Relaxed structures: Fm-3m Pd(111) on Cmc21 K2Se3(110)

14 cells of Pd(111) on 2 of K2Se3(110), with [2-31] along [001]; the film is strained by +3.9% and +1.9% in the plane and −2.5% along its normal. The learned potential PET-MAD placed the film on the substrate, for up to three pairs of terminations. DFT then relaxed up to 6 Å on each side of the interface, with the rest of the substrate held and the rest of the film rigid, and the same atoms of each slab alone.

The interface (K32Pd84Se48), relaxed in r2SCAN+rVV10:
164
Lattice="0 7.5783 0 -12.8645 0 0 0 0 50.4" pbc="T T F"
Se -10.46 0.722 7.037
Se -4.027 0.722 7.037
K -7.274 0.115 7.271
K -0.841 0.115 7.271
Se -11.609 2.325 8.345
Se -5.177 2.325 8.345
Se -7.545 4.904 9.12
Se -1.113 4.904 9.12
K -10.81 5.759 9.161
K -4.378 5.759 9.161
Se -12.326 1.137 10.287
Se -5.894 1.137 10.287
K -9.071 2.065 10.301
K -2.639 2.065 10.301
Se -8.132 6.288 10.981
Se -1.699 6.288 10.981
Se -9.687 4.923 12.204
Se -3.255 4.923 12.204
K -12.861 3.771 12.285
K -6.429 3.771 12.285
K -11.476 7.56 13.304
K -5.044 7.56 13.304
Se -8.217 1.134 13.385
Se -1.785 1.134 13.385
Se -9.751 2.54 14.573
Se -3.319 2.54 14.573
Se -11.995 4.923 15.339
Se -5.563 4.923 15.339
K -8.824 5.898 15.256
K -2.392 5.898 15.256
Se -10.43 1.134 16.391
Se -3.998 1.134 16.391
K -7.169 2.109 16.474
K -0.737 2.109 16.474
Se -12.673 6.329 17.157
Se -6.241 6.329 17.157
Se -7.775 4.923 18.345
Se -1.343 4.923 18.345
K -10.949 3.771 18.426
K -4.517 3.771 18.426
K -9.564 7.56 19.445
K -3.132 7.56 19.445
Se -12.737 1.134 19.526
Se -6.305 1.134 19.526
Se -7.839 2.54 20.715
Se -1.407 2.54 20.715
K -6.912 5.898 21.397
K -0.479 5.898 21.397
Se -10.083 4.923 21.48
Se -3.651 4.923 21.48
Se -8.518 1.134 22.533
Se -2.086 1.134 22.533
K -11.689 2.109 22.615
K -5.257 2.109 22.615
Se -10.761 6.329 23.298
Se -4.329 6.329 23.298
Se -12.296 4.923 24.487
Se -5.863 4.923 24.487
K -9.037 3.771 24.567
K -2.604 3.771 24.567
K -7.814 7.498 25.368
K -1.244 7.539 25.365
Se -4.318 1.012 25.559
Se -11.046 1.237 25.899
Se -12.803 2.531 26.884
Se -5.91 1.978 26.996
K -11.678 5.898 27.33
K -5.286 6.116 27.558
Se -8.59 5.574 27.926
Se -2.112 5.673 28.019
K -2.889 1.602 28.524
K -9.74 0.93 28.928
K -6.883 3.343 29.431
K -0.005 4.05 29.657
Se -1.941 6.555 30.545
Se -7.875 6.12 30.591
Se -12.702 1.084 30.682
Se -3.916 4.055 30.725
Se -5.814 0.609 30.754
Se -9.857 3.623 30.786
Pd -3.547 5.933 32.293
Pd -1.631 0.603 32.411
Pd -7.239 1.621 32.438
Pd -8.112 4.294 32.356
Pd -0.777 5.431 32.425
Pd -6.223 6.429 32.433
Pd -9.069 7.034 32.449
Pd -4.297 1.129 32.516
Pd -9.989 2.024 32.526
Pd -12.653 2.715 32.515
Pd -2.479 3.246 32.451
Pd -5.405 3.696 32.526
Pd -10.952 4.889 32.493
Pd -11.759 7.483 32.508
Pd -8.37 2.7 34.646
Pd -6.59 4.863 34.644
Pd -10.198 0.51 34.687
Pd -0.121 1.07 34.714
Pd -2.866 1.645 34.686
Pd -5.635 2.149 34.709
Pd -11.14 3.234 34.728
Pd -1.031 3.811 34.667
Pd -3.797 4.362 34.665
Pd -9.306 5.396 34.685
Pd -12.068 5.934 34.676
Pd -1.989 6.532 34.659
Pd -4.716 7.022 34.652
Pd -7.458 7.562 34.679
Pd -2.251 4.905 36.849
Pd -5.014 5.438 36.848
Pd -3.168 0.035 36.859
Pd -5.913 0.558 36.87
Pd -8.665 1.104 36.856
Pd -11.423 1.624 36.874
Pd -1.318 2.2 36.866
Pd -4.079 2.748 36.864
Pd -6.841 3.275 36.857
Pd -9.577 3.8 36.865
Pd -12.356 4.348 36.868
Pd -7.76 5.979 36.866
Pd -10.521 6.502 36.869
Pd -0.416 7.046 36.862
Pd -11.717 0.048 39.033
Pd -1.609 0.589 39.033
Pd -4.366 1.13 39.033
Pd -7.122 1.672 39.033
Pd -9.879 2.213 39.033
Pd -12.636 2.754 39.033
Pd -2.528 3.296 39.033
Pd -5.285 3.837 39.033
Pd -8.041 4.378 39.033
Pd -10.798 4.919 39.033
Pd -0.69 5.461 39.033
Pd -3.447 6.002 39.033
Pd -6.204 6.543 39.033
Pd -8.96 7.085 39.033
Pd -7.423 0.058 41.196
Pd -10.179 0.599 41.196
Pd -0.071 1.141 41.196
Pd -2.828 1.682 41.196
Pd -5.585 2.223 41.196
Pd -8.342 2.764 41.196
Pd -11.098 3.306 41.196
Pd -0.99 3.847 41.196
Pd -3.747 4.388 41.196
Pd -6.504 4.93 41.196
Pd -9.26 5.471 41.196
Pd -12.017 6.012 41.196
Pd -1.909 6.554 41.196
Pd -4.666 7.095 41.196
Pd -3.128 0.064 43.386
Pd -5.885 0.605 43.386
Pd -8.642 1.146 43.386
Pd -11.398 1.688 43.386
Pd -1.29 2.229 43.386
Pd -4.047 2.77 43.386
Pd -6.804 3.312 43.386
Pd -9.56 3.853 43.386
Pd -12.317 4.394 43.386
Pd -2.209 4.936 43.386
Pd -4.966 5.477 43.386
Pd -7.723 6.018 43.386
Pd -10.479 6.559 43.386
Pd -0.371 7.101 43.386

The strained slab of Fm-3m Pd(111) alone (Pd84), relaxed in r2SCAN+rVV10:
84
Lattice="0 7.5783 0 -12.8645 0 0 0 0 24" pbc="T T F"
Pd -1.663 0.523 6.567
Pd -4.42 1.058 6.566
Pd -7.173 1.597 6.566
Pd -9.934 2.137 6.567
Pd -12.688 2.683 6.566
Pd -2.582 3.227 6.566
Pd -5.339 3.763 6.566
Pd -8.097 4.305 6.567
Pd -10.853 4.844 6.567
Pd -0.746 5.394 6.567
Pd -3.501 5.931 6.567
Pd -6.256 6.47 6.567
Pd -9.011 7.011 6.567
Pd -11.772 7.553 6.567
Pd -10.228 0.537 8.757
Pd -0.118 1.083 8.756
Pd -2.876 1.625 8.756
Pd -5.633 2.163 8.757
Pd -8.39 2.703 8.756
Pd -11.144 3.245 8.757
Pd -1.038 3.789 8.756
Pd -3.797 4.329 8.756
Pd -6.552 4.869 8.756
Pd -9.31 5.411 8.757
Pd -12.066 5.952 8.758
Pd -1.958 6.497 8.757
Pd -4.715 7.037 8.757
Pd -7.471 7.576 8.757
Pd -3.169 0.02 10.917
Pd -5.926 0.559 10.918
Pd -8.682 1.101 10.917
Pd -11.438 1.641 10.917
Pd -1.331 2.183 10.917
Pd -4.087 2.726 10.917
Pd -6.844 3.266 10.917
Pd -9.6 3.807 10.917
Pd -12.357 4.347 10.917
Pd -2.25 4.891 10.916
Pd -5.007 5.432 10.917
Pd -7.763 5.973 10.917
Pd -10.52 6.513 10.918
Pd -0.413 7.055 10.917
Pd -11.732 0.035 13.081
Pd -1.624 0.576 13.081
Pd -4.381 1.117 13.081
Pd -7.137 1.658 13.081
Pd -9.894 2.2 13.081
Pd -12.651 2.741 13.081
Pd -2.543 3.283 13.081
Pd -5.299 3.824 13.081
Pd -8.056 4.365 13.081
Pd -10.813 4.906 13.081
Pd -0.705 5.448 13.081
Pd -3.462 5.989 13.081
Pd -6.218 6.53 13.081
Pd -8.975 7.072 13.081
Pd -7.437 0.045 15.244
Pd -10.194 0.586 15.244
Pd -0.086 1.127 15.244
Pd -2.843 1.669 15.244
Pd -5.599 2.21 15.244
Pd -8.356 2.751 15.244
Pd -11.113 3.293 15.244
Pd -1.005 3.834 15.244
Pd -3.762 4.375 15.244
Pd -6.518 4.917 15.244
Pd -9.275 5.458 15.244
Pd -12.032 5.999 15.244
Pd -1.924 6.54 15.244
Pd -4.681 7.082 15.244
Pd -3.143 0.051 17.434
Pd -5.899 0.592 17.434
Pd -8.656 1.133 17.434
Pd -11.413 1.675 17.434
Pd -1.305 2.216 17.434
Pd -4.062 2.757 17.434
Pd -6.818 3.298 17.434
Pd -9.575 3.84 17.434
Pd -12.332 4.381 17.434
Pd -2.224 4.922 17.434
Pd -4.981 5.464 17.434
Pd -7.737 6.005 17.434
Pd -10.494 6.546 17.434
Pd -0.386 7.088 17.434
